Relaxed structures from a DFT study of Co substituting for Al at the (101)[010] symmetric tilt grain boundary in θ-CuAl2

They can include metastable forms and reference structures, such as a clean host or a free molecule. Learned potentials proposed many of the starting structures, and made any amorphous part.

A slab (Al111CoCu56, net moment 1.5 μB), relaxed in r2SCAN with the first 28 atoms held:
168
Lattice="9.0021 -3.8423 0 6.0014 7.6847 0 0 0 38.04" pbc="T T F"
Cu 5.957 0.001 16.125
Cu 11.958 0.001 16.125
Cu 8.958 3.843 16.125
Cu 14.96 3.843 16.125
Al 8.061 -1.443 16.526
Al 5.061 2.399 16.526
Al 11.062 2.399 16.526
Al 8.061 6.241 16.526
Cu 6.03 -1.553 18.077
Al 4.078 0.04 18.078
Al 10.079 0.041 18.078
Al 1.004 0.894 18.084
Al 7.005 0.895 18.084
Cu 3.03 2.289 18.077
Cu 9.031 2.29 18.077
Al 7.079 3.883 18.078
Al 13.08 3.883 18.078
Al 4.005 4.737 18.084
Al 10.006 4.737 18.084
Cu 6.03 6.132 18.077
Al 8.042 -1.456 19.645
Al 5.041 2.386 19.645
Al 11.043 2.386 19.645
Al 8.042 6.228 19.645
Cu 5.951 -0.002 20.035
Cu 11.953 -0.001 20.035
Cu 8.952 3.841 20.035
Cu 14.954 3.84 20.035
Al 7.313 -2.098 6.497
Al 4.313 1.744 6.497
Al 10.315 1.746 6.497
Al 7.314 5.587 6.497
Cu 5.969 -0.025 6.761
Cu 11.97 -0.025 6.761
Cu 8.97 3.817 6.761
Cu 14.971 3.817 6.761
Al 3.991 -1.568 7.145
Al 9.993 -1.568 7.144
Al 6.992 2.274 7.144
Al 12.993 2.275 7.144
Al 2.01 -0.078 8.303
Al 8.011 -0.079 8.303
Al 5.01 3.764 8.303
Al 11.012 3.764 8.304
Cu 5.997 -1.619 8.653
Cu 2.996 2.223 8.653
Cu 8.997 2.223 8.652
Cu 5.997 6.066 8.652
Al 8.015 -3.143 9.006
Al 5.014 0.699 9.006
Al 11.016 0.699 9.005
Al 8.015 4.542 9.006
Al 3.954 -1.642 10.178
Al 9.956 -1.643 10.178
Al 6.955 2.2 10.178
Al 12.956 2.2 10.178
Cu 2.979 0.692 10.528
Cu 8.98 0.691 10.528
Cu 5.979 4.534 10.528
Cu 11.981 4.534 10.529
Al 6.944 -0.802 10.855
Al 3.943 3.04 10.854
Al 9.945 3.04 10.854
Al 6.945 6.882 10.854
Al 8.028 -3.155 12.044
Al 5.025 0.688 12.044
Al 11.028 0.687 12.044
Al 8.027 4.53 12.044
Cu 2.982 -0.811 12.396
Cu 8.984 -0.811 12.396
Cu 5.983 3.031 12.395
Cu 11.985 3.031 12.396
Al 2.025 1.539 12.72
Al 8.026 1.538 12.72
Al 5.025 5.38 12.72
Al 11.026 5.381 12.72
Al 6.939 -0.814 13.909
Al 3.939 3.029 13.909
Al 9.94 3.029 13.91
Al 6.939 6.871 13.909
Cu 8.982 -2.309 14.269
Cu 5.982 1.533 14.27
Cu 11.983 1.533 14.269
Cu 8.982 5.376 14.269
Al 3.948 0.022 14.59
Al 9.95 0.021 14.59
Al 6.948 3.864 14.591
Al 12.95 3.864 14.591
Al 2.082 1.533 15.72
Al 8.083 1.533 15.72
Al 5.082 5.375 15.72
Al 11.083 5.376 15.719
Al 2.079 1.534 20.448
Al 11.081 5.376 20.45
Al 8.081 1.533 20.451
Al 5.081 5.373 20.451
Al 3.945 0.029 21.572
Al 9.951 0.028 21.573
Al 6.948 3.869 21.576
Al 12.948 3.87 21.578
Cu 8.985 -2.31 21.895
Cu 5.979 1.533 21.893
Cu 11.985 1.533 21.894
Cu 8.985 5.377 21.898
Al 6.942 -0.813 22.249
Al 3.942 3.033 22.249
Al 6.946 6.874 22.25
Al 9.949 3.031 22.251
Al 2.04 1.535 23.434
Al 8.037 1.533 23.422
Al 5.033 5.375 23.438
Al 11.043 5.371 23.437
Cu 2.993 -0.81 23.775
Cu 8.99 -0.816 23.77
Cu 5.986 3.027 23.775
Cu 11.997 3.026 23.778
Al 8.041 -3.158 24.124
Al 5.044 0.682 24.122
Al 11.045 0.679 24.121
Al 8.024 4.537 24.116
Al 6.961 -0.814 25.321
Al 3.945 3.029 25.322
Al 9.947 3.039 25.285
Al 6.953 6.878 25.314
Cu 2.998 0.686 25.639
Cu 9.001 0.687 25.618
Cu 5.966 4.54 25.637
Cu 11.999 4.521 25.648
Al 3.97 -1.657 25.984
Al 9.987 -1.636 25.982
Al 12.905 2.15 26.018
Al 6.941 2.187 25.972
Al 8.023 4.554 27.128
Al 8.059 -3.146 27.163
Al 5.05 0.674 27.183
Al 10.971 0.689 27.31
Cu 8.965 2.21 27.444
Cu 6.03 -1.675 27.523
Cu 3.024 2.165 27.524
Cu 5.99 6.037 27.507
Al 2.038 -0.175 27.848
Al 11.034 3.637 27.842
Al 8.072 -0.116 27.861
Al 5.046 3.685 27.862
Al 3.983 -1.675 29.033
Al 9.987 -1.624 29.02
Al 12.959 2.145 29.037
Al 6.979 2.177 29.018
Cu 8.993 3.711 29.276
Cu 5.994 -0.158 29.382
Cu 3.041 3.657 29.414
Cu 5.988 7.559 29.373
Co 9.848 1.24 29.636
Al 7.003 5.2 29.73
Al 6.904 -2.482 29.777
Al 3.996 1.379 29.767
Al 8.032 -0.065 30.825
Al 10.945 3.526 30.802
Al 2.009 -0.137 30.866
Al 5.094 3.709 30.876
Cu 9.012 -2.397 31.247
Cu 9.062 5.193 31.246
Cu 6.075 1.441 31.276
Cu 12.071 1.382 31.26
Al 8.225 2.731 31.433
Al 4.653 -0.617 31.537
Al 10.593 -0.53 31.457
Al 13.67 3.195 31.526
